Relaxed crystal structures

TiAuAl (P-6m2), relaxed in r2SCAN:
{"group": "P-6m2", "cell": {"a": 4.359, "c": 3.022}, "sites": [["Ti", "1a", 0, 0, 0], ["Au", "1f", "2/3", "1/3", 0.5], ["Al", "1d", "1/3", "2/3", 0.5]]}
